Relaxed structures from a DFT study of interstitial Co at the Frank partial of interstitial type in Si (Fd-3m)

They can include metastable forms and reference structures, such as a clean host or a free molecule. Learned potentials proposed many of the starting structures, and made any amorphous part.

The defect in the dipole's cell (CoSi624, charge -1), relaxed in r2SCAN:
625
Lattice="20.0514 -20.3168 -0.0005 20.2121 20.3168 -0.0013 0 0 15.3992" pbc="T T T"
Si 25.352 -12.403 0.018
Si 18.645 -9.763 0.022
Si 14.118 -9.161 0.012
Si 20.893 -9.016 0.039
Si 14.138 -6.769 0.047
Si 29.985 4.134 0.031
Si 25.562 6.81 0.025
Si 18.799 9.021 0.035
Si 21.048 9.772 0.015
Si 14.334 12.395 0.011
Si 25.366 -10.062 0.053
Si 27.652 -9.538 0.092
Si 27.646 -7.161 0.102
Si 20.919 -6.665 0.074
Si 29.918 -6.607 0.093
Si 23.197 -5.983 0.091
Si 16.373 -5.896 0.069
Si 29.932 -4.231 0.115
Si 23.242 -3.606 0.125
Si 16.391 -3.515 0.117
Si 25.524 -2.911 0.146
Si 11.802 -2.809 0.122
Si 18.671 -2.736 0.125
Si 21.049 2.752 0.12
Si 27.908 2.799 0.138
Si 23.328 3.532 0.112
Si 16.459 3.603 0.135
Si 23.335 5.915 0.058
Si 16.499 5.979 0.094
Si 9.777 6.555 0.127
Si 18.779 6.669 0.073
Si 12.043 7.135 0.113
Si 12.039 9.515 0.092
Si 14.322 10.052 0.05
Si 25.508 -0.485 0.247
Si 18.728 -0.363 0.188
Si 21.008 0.379 0.187
Si 14.171 2.892 0.164
Si 9.757 4.159 0.175
Si 14.181 0.472 0.277
Si 11.918 -0.295 0.427
Si 27.763 0.244 0.363
Si 8.293 -1.336 1.474
Si 31.174 1.311 1.494
Si 6.005 -1.135 1.6
Si 33.505 1.178 1.644
Si 35.795 -1.928 1.744
Si 33.677 -1.086 1.688
Si 5.944 1.126 1.657
Si 3.832 1.953 1.743
Si 37.782 1.978 1.742
Si 22.072 18.351 1.735
Si 19.721 -19.146 1.757
Si 6.382 -4.764 1.843
Si 8.502 -3.631 1.843
Si 22.122 16.01 1.836
Si 19.924 19.16 1.755
Si 24.112 -16.065 1.874
Si 17.547 -15.996 1.854
Si 19.742 -15.209 1.865
Si 26.439 -13.258 1.943
Si 13.076 -13.219 1.885
Si 19.745 -12.879 1.905
Si 15.257 -12.234 1.9
Si 21.978 -12.156 1.922
Si 15.273 -9.874 1.933
Si 10.811 -9.563 1.898
Si 10.857 -7.186 1.891
Si 33.321 -4.74 1.883
Si 35.609 -4.234 1.864
Si 6.358 4.735 1.9
Si 33.273 4.763 1.891
Si 26.715 6.074 1.944
Si 28.841 7.225 1.88
Si 22.198 9.032 1.943
Si 28.889 9.602 1.894
Si 24.426 9.891 1.923
Si 17.701 12.157 1.916
Si 24.43 12.249 1.887
Si 19.935 12.887 1.895
Si 26.613 13.227 1.87
Si 13.247 13.252 1.934
Si 19.927 15.219 1.854
Si 28.739 -10.451 2.023
Si 21.999 -9.824 1.961
Si 24.271 -9.207 1.981
Si 17.502 -9.016 1.951
Si 30.998 -7.51 2.022
Si 24.288 -6.851 2.012
Si 17.525 -6.653 1.989
Si 26.56 -6.253 2.032
Si 12.98 -6.026 1.974
Si 19.788 -5.878 2.005
Si 12.971 -3.591 2.037
Si 19.829 -3.512 2.044
Si 15.234 -2.733 2.049
Si 24.494 2.759 2.04
Si 19.896 3.529 2.043
Si 31.14 3.607 1.991
Si 26.741 3.658 2.016
Si 19.923 5.894 2.001
Si 13.111 6.202 2.042
Si 22.186 6.67 1.982
Si 15.391 6.825 2.016
Si 8.693 7.488 2.037
Si 15.41 9.189 1.98
Si 17.685 9.821 1.957
Si 10.955 10.431 2.02
Si 26.587 -3.867 2.057
Si 28.861 -3.316 2.054
Si 22.121 -2.78 2.06
Si 22.168 -0.401 2.117
Si 17.583 0.423 2.119
Si 17.606 2.799 2.062
Si 10.793 3.153 2.135
Si 13.074 3.796 2.079
Si 28.795 -0.941 2.229
Si 15.314 -0.339 2.175
Si 24.45 0.36 2.173
Si 10.876 0.716 2.428
Si 30.729 -0.177 3.207
Si 8.822 -0.067 3.336
Si 5.025 -1.924 3.547
Co 29.938 1.881 3.511
Si 32.533 -1.614 3.634
Si 2.869 -1.158 3.65
Si 36.757 1.177 3.647
Si 7.145 1.595 3.577
Si 34.597 1.951 3.552
Si 20.74 -18.344 3.685
Si 36.816 -1.137 3.663
Si 2.828 1.155 3.667
Si 18.905 18.36 3.682
Si 20.823 -16.003 3.783
Si 23.041 -15.267 3.802
Si 16.458 -15.223 3.787
Si 23.073 -12.955 3.844
Si 16.429 -12.9 3.821
Si 18.642 -12.095 3.833
Si 11.964 -10.208 3.825
Si 9.708 -6.535 3.808
Si 5.177 -4.213 3.758
Si 9.727 -4.145 3.791
Si 32.242 -3.901 3.81
Si 7.442 3.878 3.821
Si 34.501 4.241 3.795
Si 30.007 6.612 3.797
Si 32.14 7.752 3.809
Si 27.745 10.253 3.823
Si 21.048 12.113 3.824
Si 27.786 12.618 3.799
Si 23.261 12.923 3.807
Si 16.609 12.965 3.837
Si 23.22 15.244 3.766
Si 16.63 15.282 3.793
Si 18.847 16.017 3.773
Si 25.354 -12.401 3.87
Si 25.369 -10.059 3.904
Si 18.653 -9.752 3.872
Si 27.655 -9.534 3.946
Si 14.124 -9.15 3.861
Si 20.902 -9.004 3.889
Si 14.141 -6.761 3.896
Si 20.935 -6.649 3.926
Si 23.217 -5.958 3.94
Si 16.376 -5.891 3.918
Si 27.965 2.948 3.923
Si 23.34 5.912 3.91
Si 16.5 5.979 3.944
Si 18.779 6.67 3.923
Si 25.575 6.788 3.886
Si 18.8 9.021 3.884
Si 25.586 9.181 3.852
Si 12.039 9.516 3.943
Si 21.049 9.772 3.864
Si 14.322 10.055 3.902
Si 14.332 12.4 3.864
Si 27.65 -7.155 3.956
Si 29.917 -6.58 3.965
Si 29.929 -4.192 3.995
Si 23.287 -3.572 3.975
Si 16.393 -3.512 3.966
Si 11.802 -2.81 3.972
Si 25.584 -2.848 3.989
Si 18.673 -2.734 3.972
Si 18.731 -0.362 4.034
Si 21.012 0.379 4.029
Si 21.056 2.752 3.97
Si 14.171 2.893 4.013
Si 23.336 3.531 3.96
Si 16.459 3.603 3.984
Si 9.757 4.16 4.025
Si 29.985 4.265 3.969
Si 9.777 6.556 3.978
Si 12.042 7.136 3.963
Si 25.723 -0.397 4.075
Si 14.18 0.472 4.127
Si 28.146 0.326 4.15
Si 11.917 -0.295 4.277
Si 8.292 -1.337 5.324
Si 31.306 1.529 5.306
Si 6.003 -1.136 5.45
Si 33.584 1.197 5.447
Si 33.718 -1.065 5.543
Si 5.942 1.125 5.507
Si 19.719 -19.145 5.602
Si 35.818 -1.928 5.594
Si 3.831 1.954 5.592
Si 37.781 1.981 5.582
Si 22.072 18.352 5.583
Si 19.924 19.161 5.602
Si 24.113 -16.065 5.723
Si 17.555 -15.993 5.702
Si 19.75 -15.204 5.714
Si 13.1 -13.154 5.741
Si 10.858 -7.187 5.744
Si 6.382 -4.764 5.692
Si 33.32 -4.735 5.745
Si 35.611 -4.232 5.714
Si 8.502 -3.631 5.693
Si 6.358 4.735 5.75
Si 33.354 4.854 5.748
Si 28.847 7.218 5.744
Si 28.893 9.599 5.749
Si 24.43 12.249 5.736
Si 19.936 12.886 5.744
Si 26.613 13.228 5.719
Si 19.927 15.218 5.702
Si 22.122 16.01 5.685
Si 26.44 -13.257 5.794
Si 19.751 -12.872 5.754
Si 15.279 -12.202 5.752
Si 21.986 -12.145 5.772
Si 15.284 -9.851 5.785
Si 22.012 -9.809 5.81
Si 10.812 -9.564 5.751
Si 24.287 -9.183 5.83
Si 17.511 -9.004 5.801
Si 17.53 -6.644 5.839
Si 12.981 -6.026 5.825
Si 19.924 5.894 5.85
Si 26.732 6.033 5.812
Si 22.187 6.669 5.831
Si 22.199 9.032 5.792
Si 15.411 9.189 5.829
Si 17.685 9.821 5.805
Si 24.427 9.891 5.773
Si 17.701 12.158 5.764
Si 13.249 13.256 5.792
Si 28.74 -10.449 5.874
Si 31 -7.508 5.877
Si 24.314 -6.819 5.861
Si 26.593 -6.202 5.881
Si 19.792 -5.872 5.853
Si 26.64 -3.793 5.907
Si 12.972 -3.591 5.887
Si 19.833 -3.509 5.89
Si 22.125 -2.779 5.899
Si 15.235 -2.734 5.897
Si 22.187 -0.403 5.943
Si 24.503 2.748 5.886
Si 17.606 2.799 5.911
Si 19.896 3.529 5.89
Si 26.767 3.595 5.867
Si 13.073 3.796 5.929
Si 31.245 3.779 5.859
Si 13.111 6.202 5.891
Si 15.391 6.825 5.865
Si 8.693 7.489 5.888
Si 10.956 10.432 5.872
Si 28.921 -3.171 5.967
Si 15.314 -0.339 6.023
Si 24.477 0.349 5.961
Si 17.584 0.422 5.965
Si 10.793 3.153 5.985
Si 28.874 -0.744 6.231
Si 10.875 0.716 6.278
Si 30.875 0.142 7.144
Si 8.819 -0.067 7.187
Si 5.023 -1.925 7.397
Si 32.515 -1.55 7.45
Si 7.141 1.595 7.428
Si 34.622 1.951 7.388
Si 20.738 -18.343 7.533
Si 2.867 -1.158 7.499
Si 36.829 -1.135 7.516
Si 2.826 1.155 7.516
Si 36.777 1.179 7.5
Si 18.914 18.359 7.533
Si 20.826 -16.001 7.634
Si 16.48 -15.221 7.643
Si 5.177 -4.214 7.608
Si 9.726 -4.145 7.642
Si 34.53 4.242 7.649
Si 27.784 12.62 7.649
Si 23.22 15.244 7.616
Si 16.633 15.279 7.64
Si 18.85 16.016 7.622
Si 23.043 -15.265 7.652
Si 23.076 -12.951 7.693
Si 16.434 -12.898 7.672
Si 25.356 -12.395 7.719
Si 18.646 -12.094 7.685
Si 11.957 -10.215 7.682
Si 18.654 -9.753 7.722
Si 14.12 -9.153 7.713
Si 20.902 -9.006 7.739
Si 14.139 -6.763 7.747
Si 9.708 -6.534 7.658
Si 32.245 -3.85 7.66
Si 7.442 3.878 7.671
Si 29.956 4.221 7.743
Si 29.982 6.594 7.682
Si 25.575 6.787 7.731
Si 32.124 7.742 7.667
Si 18.8 9.021 7.733
Si 25.586 9.181 7.701
Si 21.049 9.771 7.714
Si 27.744 10.256 7.674
Si 21.049 12.113 7.673
Si 14.334 12.397 7.715
Si 23.262 12.922 7.657
Si 16.611 12.964 7.685
Si 25.373 -10.052 7.753
Si 27.658 -9.523 7.794
Si 27.658 -7.141 7.804
Si 20.93 -6.655 7.774
Si 29.924 -6.569 7.817
Si 23.209 -5.967 7.79
Si 16.375 -5.892 7.767
Si 23.259 -3.59 7.824
Si 16.393 -3.513 7.814
Si 25.547 -2.882 7.841
Si 11.801 -2.81 7.821
Si 18.674 -2.734 7.818
Si 21.055 2.751 7.816
Si 27.918 2.824 7.814
Si 23.335 3.528 7.801
Si 16.459 3.603 7.833
Si 23.341 5.911 7.758
Si 16.5 5.979 7.793
Si 9.777 6.555 7.828
Si 18.78 6.669 7.772
Si 12.042 7.135 7.813
Si 12.04 9.515 7.793
Si 14.322 10.053 7.753
Si 29.942 -4.177 7.856
Si 25.552 -0.458 7.943
Si 18.736 -0.363 7.876
Si 21.021 0.377 7.862
Si 14.171 2.892 7.862
Si 9.756 4.159 7.875
Si 14.18 0.471 7.975
Si 11.917 -0.295 8.126
Si 27.82 0.294 8.07
Si 8.29 -1.337 9.174
Si 31.377 1.366 9.165
Si 6.001 -1.135 9.3
Si 33.665 1.168 9.307
Si 35.83 -1.937 9.442
Si 33.724 -1.095 9.376
Si 5.937 1.126 9.358
Si 3.824 1.953 9.445
Si 37.79 1.983 9.438
Si 22.073 18.353 9.435
Si 19.726 -19.145 9.456
Si 6.382 -4.764 9.544
Si 8.501 -3.631 9.544
Si 22.122 16.011 9.533
Si 19.925 19.161 9.456
Si 24.112 -16.065 9.574
Si 17.565 -15.992 9.559
Si 19.758 -15.203 9.568
Si 26.44 -13.256 9.643
Si 13.082 -13.198 9.585
Si 19.754 -12.871 9.605
Si 15.265 -12.225 9.6
Si 21.988 -12.145 9.622
Si 15.275 -9.868 9.633
Si 10.809 -9.561 9.604
Si 10.857 -7.185 9.595
Si 33.325 -4.724 9.585
Si 35.619 -4.239 9.565
Si 31.193 3.657 9.607
Si 6.357 4.736 9.599
Si 33.309 4.793 9.573
Si 28.835 7.238 9.608
Si 22.199 9.031 9.642
Si 28.886 9.611 9.607
Si 24.427 9.889 9.623
Si 17.702 12.157 9.613
Si 24.43 12.248 9.587
Si 19.936 12.886 9.594
Si 26.613 13.226 9.571
Si 13.25 13.264 9.636
Si 19.928 15.218 9.551
Si 28.741 -10.446 9.722
Si 22.012 -9.81 9.66
Si 24.287 -9.184 9.68
Si 17.504 -9.014 9.65
Si 31.003 -7.506 9.724
Si 24.311 -6.82 9.711
Si 17.523 -6.653 9.688
Si 26.591 -6.204 9.732
Si 12.98 -6.025 9.675
Si 19.786 -5.88 9.702
Si 12.972 -3.59 9.736
Si 19.822 -3.516 9.74
Si 15.234 -2.733 9.746
Si 24.48 2.747 9.74
Si 19.897 3.528 9.738
Si 26.74 3.604 9.725
Si 19.924 5.893 9.699
Si 26.725 6.047 9.664
Si 13.112 6.199 9.739
Si 22.188 6.667 9.68
Si 15.391 6.824 9.715
Si 8.693 7.491 9.736
Si 15.411 9.187 9.679
Si 17.685 9.82 9.654
Si 10.957 10.434 9.721
Si 26.628 -3.796 9.76
Si 28.906 -3.156 9.806
Si 22.11 -2.787 9.751
Si 22.141 -0.41 9.804
Si 24.408 0.349 9.842
Si 17.586 0.421 9.81
Si 17.606 2.798 9.759
Si 10.793 3.152 9.834
Si 13.074 3.794 9.778
Si 15.315 -0.339 9.87
Si 28.82 -0.713 10.08
Si 10.876 0.715 10.127
Si 8.82 -0.066 11.035
Si 30.852 0.089 11.021
Si 5.023 -1.923 11.248
Si 32.522 -1.575 11.293
Si 7.143 1.595 11.275
Si 34.634 1.947 11.264
Si 20.729 -18.345 11.393
Si 2.866 -1.158 11.352
Si 36.823 -1.139 11.371
Si 2.82 1.155 11.371
Si 36.787 1.176 11.356
Si 18.911 18.358 11.386
Si 20.826 -16.003 11.489
Si 23.043 -15.267 11.504
Si 16.462 -15.226 11.487
Si 23.075 -12.953 11.544
Si 16.429 -12.904 11.521
Si 18.641 -12.099 11.534
Si 11.956 -10.227 11.528
Si 9.707 -6.534 11.51
Si 5.175 -4.211 11.458
Si 9.727 -4.145 11.492
Si 32.244 -3.868 11.508
Si 7.442 3.878 11.52
Si 29.968 4.169 11.545
Si 34.506 4.236 11.488
Si 29.988 6.561 11.514
Si 32.121 7.726 11.511
Si 27.74 10.258 11.532
Si 21.048 12.114 11.522
Si 27.783 12.621 11.505
Si 23.259 12.927 11.504
Si 16.612 12.961 11.536
Si 23.218 15.247 11.464
Si 16.637 15.276 11.493
Si 18.852 16.015 11.473
Si 25.355 -12.398 11.569
Si 25.372 -10.055 11.603
Si 18.649 -9.758 11.572
Si 27.657 -9.528 11.643
Si 14.117 -9.161 11.561
Si 20.897 -9.011 11.588
Si 14.136 -6.769 11.596
Si 20.924 -6.66 11.624
Si 23.202 -5.974 11.64
Si 16.371 -5.897 11.617
Si 23.336 5.91 11.612
Si 16.5 5.977 11.642
Si 18.779 6.669 11.621
Si 25.572 6.784 11.589
Si 18.799 9.021 11.583
Si 25.583 9.18 11.553
Si 12.041 9.51 11.638
Si 21.048 9.772 11.562
Si 14.322 10.055 11.6
Si 14.334 12.4 11.561
Si 27.654 -7.147 11.653
Si 29.919 -6.57 11.659
Si 29.935 -4.174 11.694
Si 23.247 -3.598 11.675
Si 16.388 -3.516 11.665
Si 25.532 -2.892 11.694
Si 11.802 -2.81 11.672
Si 18.666 -2.737 11.67
Si 18.72 -0.365 11.731
Si 20.995 0.376 11.724
Si 21.047 2.75 11.67
Si 27.897 2.822 11.668
Si 14.171 2.891 11.712
Si 23.328 3.528 11.661
Si 16.459 3.601 11.682
Si 9.756 4.158 11.724
Si 9.777 6.554 11.676
Si 12.044 7.131 11.66
Si 25.519 -0.468 11.799
Si 14.183 0.471 11.825
Si 27.776 0.294 11.926
Si 11.919 -0.295 11.976
Si 8.292 -1.335 13.023
Si 31.359 1.358 13.015
Si 6.004 -1.135 13.149
Si 33.704 -1.106 13.235
Si 5.942 1.126 13.206
Si 33.646 1.157 13.165
Si 19.708 -19.145 13.317
Si 35.816 -1.939 13.296
Si 3.83 1.953 13.292
Si 37.766 1.978 13.309
Si 22.07 18.353 13.287
Si 19.921 19.16 13.309
Si 24.113 -16.065 13.425
Si 17.546 -15.996 13.408
Si 19.743 -15.207 13.417
Si 13.077 -13.206 13.433
Si 15.26 -12.23 13.449
Si 10.857 -7.192 13.444
Si 6.38 -4.759 13.393
Si 33.322 -4.731 13.439
Si 35.616 -4.242 13.414
Si 8.501 -3.628 13.393
Si 6.358 4.734 13.449
Si 33.299 4.784 13.423
Si 24.426 12.255 13.432
Si 19.936 12.886 13.445
Si 26.61 13.234 13.42
Si 19.928 15.218 13.403
Si 22.122 16.011 13.386
Si 26.439 -13.259 13.492
Si 19.747 -12.876 13.455
Si 21.983 -12.15 13.472
Si 15.272 -9.873 13.483
Si 22.006 -9.816 13.51
Si 10.81 -9.572 13.452
Si 24.281 -9.192 13.53
Si 17.5 -9.018 13.5
Si 17.52 -6.656 13.538
Si 12.98 -6.029 13.525
Si 31.183 3.648 13.45
Si 19.921 5.893 13.55
Si 26.726 6.04 13.519
Si 22.182 6.67 13.531
Si 28.848 7.203 13.454
Si 22.195 9.034 13.491
Si 15.411 9.188 13.527
Si 28.891 9.587 13.453
Si 17.685 9.82 13.505
Si 24.42 9.9 13.467
Si 17.702 12.157 13.465
Si 13.249 13.258 13.485
Si 28.739 -10.452 13.57
Si 31.003 -7.522 13.561
Si 24.303 -6.83 13.561
Si 26.583 -6.218 13.581
Si 19.781 -5.883 13.552
Si 26.617 -3.812 13.608
Si 12.971 -3.593 13.587
Si 19.816 -3.519 13.591
Si 28.894 -3.18 13.645
Si 22.103 -2.791 13.604
Si 15.234 -2.735 13.599
Si 24.481 2.743 13.595
Si 17.604 2.798 13.611
Si 19.892 3.529 13.591
Si 26.746 3.595 13.595
Si 13.074 3.795 13.628
Si 13.111 6.201 13.59
Si 15.391 6.824 13.564
Si 8.693 7.487 13.586
Si 10.958 10.423 13.563
Si 22.128 -0.413 13.657
Si 15.314 -0.34 13.724
Si 24.391 0.343 13.701
Si 17.583 0.421 13.668
Si 10.793 3.153 13.684
Si 28.792 -0.744 13.902
Si 10.877 0.716 13.977
Si 8.822 -0.066 14.885
Si 30.802 0.075 14.856
Si 5.024 -1.923 15.097
Si 32.486 -1.575 15.149
Si 7.145 1.595 15.125
Si 34.565 1.931 15.149
Si 20.74 -18.345 15.238
Si 2.868 -1.158 15.201
Si 36.813 -1.14 15.223
Si 2.828 1.155 15.217
Si 36.737 1.173 15.224
Si 18.903 18.359 15.238
Si 20.822 -16.003 15.335
Si 16.444 -15.233 15.338
Si 5.176 -4.211 15.309
Si 9.727 -4.144 15.34
Si 34.482 4.227 15.349
Si 27.784 12.622 15.347
Si 23.22 15.245 15.316
Si 16.633 15.278 15.345
Si 18.849 16.016 15.324
Si 23.04 -15.269 15.352
Si 23.072 -12.956 15.393
Si 16.422 -12.91 15.371
Si 18.635 -12.104 15.383
Si 11.959 -10.23 15.378
Si 9.708 -6.532 15.356
Si 32.235 -3.874 15.358
Si 7.443 3.878 15.371
Si 30.004 6.539 15.368
Si 32.125 7.721 15.363
Si 25.578 9.196 15.392
Si 27.741 10.259 15.37
Si 21.048 12.114 15.374
Si 23.261 12.923 15.357
Si 16.61 12.963 15.387
